CrTaAs2 (P-3m1)

CrTaAs2 was built from CrHfAs2 (P-3m1; itself a constructed crystal) by replacing Hf by Ta.

r2SCAN: meta-GGA DFT (our DFT code), gave the structure
HSE06: hybrid DFT (our DFT code), relaxed for itself
PBEsol: plane-wave DFT (our DFT code), relaxed for itself

Computing times, on virtual CPUs of a shared AMD EPYC server
Method | k-points | One run
r2SCAN (our DFT code) | 13×13×3 | 2.2 min on 1 CPU
r2SCAN (VASP) | 13×13×3 | not given
PBEsol (our DFT code) | 13×13×3 | 84 s on 1 CPU
r2SCAN+rVV10 (our DFT code) | 13×13×3 | 92 s on 1 CPU
HSEsol (our DFT code) | 11×11×3 | 92 s on 16 CPUs
HSE06 (our DFT code) | 11×11×3 | 95 s on 16 CPUs
PBEsol+DMFT (w2dynamics) | 16×16×8 | not given
One run is the wall time to compute the 8-atom cell from scratch, at fixed geometry with those k-points, plus any analysis of its bands, orbitals and charges, which differs between methods. DMFT's k-points and times are for primitive cells, which can have fewer atoms, and one run covers its bands and all the iterations of its loop.

r2SCAN tends to overstate a metal's moments. HSE06 tends to make a metal's bands too wide and its moments too large, so a GGA is often nearer to measurement. The density of states is a broadened average over interpolated bands, and can be 20% or more from the value at the Fermi level itself. Bulk CrTaAs2 was computed with one antiparallel order, which can lower its symmetry. At its relaxed geometry under PBEsol, the parallel order ends within 15 meV per magnetic atom, so the true order is left open. That test may not hold for r2SCAN, which finds much larger moments.

data_CrTaAs2
_symmetry_space_group_name_H-M 'P-3m1'
_symmetry_Int_Tables_number 164
_cell_length_a 3.615
_cell_length_b 3.615
_cell_length_c 6.146
_cell_angle_alpha 90
_cell_angle_beta 90
_cell_angle_gamma 120
loop_
_atom_site_label
_atom_site_fract_x
_atom_site_fract_y
_atom_site_fract_z
Cr1 0 0 0.5
As1 0.3333 0.6667 0.2615
Ta1 0 0 0

At 0 K, r2SCAN finds no imaginary vibration at the zone centre, though the machine-learned potential SevenNet-0 finds it unstable, with imaginary vibration in a supercell of 32 atoms (down to 71i cm⁻¹).

Property | r2SCAN | HSE06 | PBEsol
Formation energy (eV/atom) | −0.451 | −0.481 | −0.293
Volume per atom (Å³) | 17.38 | 17.44 | 16.51
Bulk modulus (GPa) | n/a | n/a | 137
Density of states within 0.4 eV of E_F (states/eV per atom) | 0.47 | 0.36 | 0.65

It has no band gap in r2SCAN, and the states at the Fermi level are mainly Ta d and Cr d. It has none in HSEsol or HSE06 either. The machine-learned potential SevenNet-0 disagrees on the bulk modulus, giving 100 GPa. LDA in the program VASP has no result, as it relaxes the crystal to another structure. Dynamical mean-field theory (PBEsol+DMFT in w2dynamics; U = 4.5 eV and J = 0.7 eV on Cr d; a static U of 2 eV on As p) describes the paramagnet at 600 K. Such results depend on U and J, and some true Mott insulators stay metals. The paramagnet is a bad metal, in which d electrons of Cr scatter too strongly to form quasiparticles, so it has no mass enhancement. It has unscreened d moments of up to 3.2 μB.